Relaxed point defects in Ba3SnO4 (Pmn21)

Each is one defect in a periodic cell, named by the atoms that it adds and removes. Nearby atoms may have rearranged, and its site needn't be the most stable one. Unless it was free, the lattice is the bulk crystal's, which may come from another functional.

One interstitial H atom (Ba24HO32Sn8, charge -1), loosely relaxed in r2SCAN:
65
Lattice="0 0 -11.1467 10.4487 0 -5.5734 0 -11.1218 -5.5734" pbc="T T T"
O 10.42 -10.505 -19.668
Sn 10.278 -6.975 -19.477
Ba 7.865 -9.834 -19.434
O 5.216 -6.152 -16.861
Ba 10.339 -9.754 -16.711
Sn 5.478 -9.644 -16.68
O 7.643 -9.758 -16.577
O 2.335 -9.729 -16.598
Ba 7.943 -6.799 -16.603
O 8.09 -4.198 -16.638
O 5.22 -4.002 -14.733
O 5.229 -9.647 -14.637
Ba 5.256 -6.923 -14.14
Ba 7.9 -9.714 -13.86
Ba 2.521 -9.617 -13.883
O 2.628 -6.935 -13.899
Ba 2.655 -4.293 -13.866
Ba 7.839 -4.129 -13.881
Ba 5.146 -1.367 -13.943
O 7.787 -6.949 -13.84
O 7.609 -1.372 -13.839
O 0.037 -7.013 -11.86
O 0.007 -1.418 -11.822
O 10.43 -1.4 -11.816
O 5.172 -6.099 -11.734
O 5.235 -0.508 -11.379
Ba 2.756 -7.078 -11.179
Ba 7.696 -6.739 -11.168
Ba 0.146 -4.184 -11.157
Ba 10.303 -9.752 -11.147
Sn 5.452 -9.729 -11.063
O 2.766 -4.376 -11.107
O 8.117 -4.163 -11.1
Sn 4.956 -4.109 -11.098
Ba 7.79 -1.512 -11.094
Ba 2.671 -1.247 -11.062
O 2.357 -9.798 -11.008
O 7.613 -9.793 -11.01
H 4.144 -2.684 -9.786
O 5.373 -4.773 -9.19
O 5.233 -9.685 -9.025
O 0.006 -10.51 -8.5
O 0.115 -4.921 -8.513
Ba 2.771 -4.193 -8.368
Ba 2.598 -9.703 -8.304
Sn 0.221 -6.95 -8.328
Ba 7.805 -4.124 -8.342
Sn 0.215 -1.41 -8.287
O 7.588 -1.361 -8.264
Ba 5.137 -1.073 -8.308
Ba 5.286 -7.06 -8.186
O 7.962 -6.961 -8.199
O 2.526 -6.937 -8.245
O 2.362 -1.255 -8.131
O 0.032 -6.994 -6.286
Ba 0.138 -4.211 -5.612
Sn 5.002 -4.119 -5.609
O 5.212 -0.634 -5.611
Ba 2.592 -7.062 -5.49
O 2.838 -4.208 -5.486
Ba 7.823 -1.552 -5.536
Ba 2.601 -1.29 -5.481
O 0.002 -4.951 -2.956
Sn 0.189 -1.426 -2.718
O 2.386 -1.356 -2.651
